Relaxed surfaces of BaLaGaTaN3 (Cmcm)

Miller indices refer to the conventional cell with roughly a = 4.1 Å, b = 30.7 Å, c = 4.2 Å. A slab's termination, or an adsorbate's site, needn't be the most stable one. Unless it was free, the lattice is the bulk crystal's, which may come from another functional.

A (010) slab with Ba2La2N6Ta2 beyond the crystal's formula (4 Ba, 2 Ga, 4 La, 12 N and 4 Ta atoms), relaxed in r2SCAN:
26
Lattice="4.0562 0 0 0 4.1838 0 0 0 41.5098" pbc="T T F"
La 0 3.138 7.987
N 0 1.046 9.223
N 2.028 3.138 9.305
Ta 2.028 1.046 9.773
N 2.028 1.046 11.631
Ba 0 3.138 11.796
Ba 2.028 1.046 14.592
N 0 3.138 14.568
Ta 0 3.138 16.452
N 0 1.046 16.854
N 2.028 3.138 16.935
La 2.028 1.046 18.306
Ga 0 3.138 20.183
Ga 0 1.046 21.327
La 2.028 3.138 23.204
N 2.028 1.046 24.575
N 0 3.138 24.655
Ta 0 1.046 25.058
N 0 1.046 26.942
Ba 2.028 3.138 26.917
Ba 0 1.046 29.714
N 2.028 3.138 29.878
Ta 2.028 3.138 31.737
N 2.028 1.046 32.205
N 0 3.138 32.287
La 0 1.046 33.523

A (010) slab (2 Ba, 2 Ga, 2 La, 6 N and 2 Ta atoms), relaxed in r2SCAN:
14
Lattice="4.0562 0 0 0 4.1838 0 0 0 28.359" pbc="T T F"
Ba 0 1.046 7.9
N 2.028 3.138 7.965
Ta 2.028 3.138 9.819
N 2.028 1.046 10.24
N 0 3.138 10.336
La 0 1.046 11.66
Ga 2.028 3.138 13.618
Ga 2.028 1.046 14.741
La 0 3.138 16.699
N 0 1.046 18.023
N 2.028 3.138 18.119
Ta 2.028 1.046 18.54
N 2.028 1.046 20.394
Ba 0 3.138 20.459
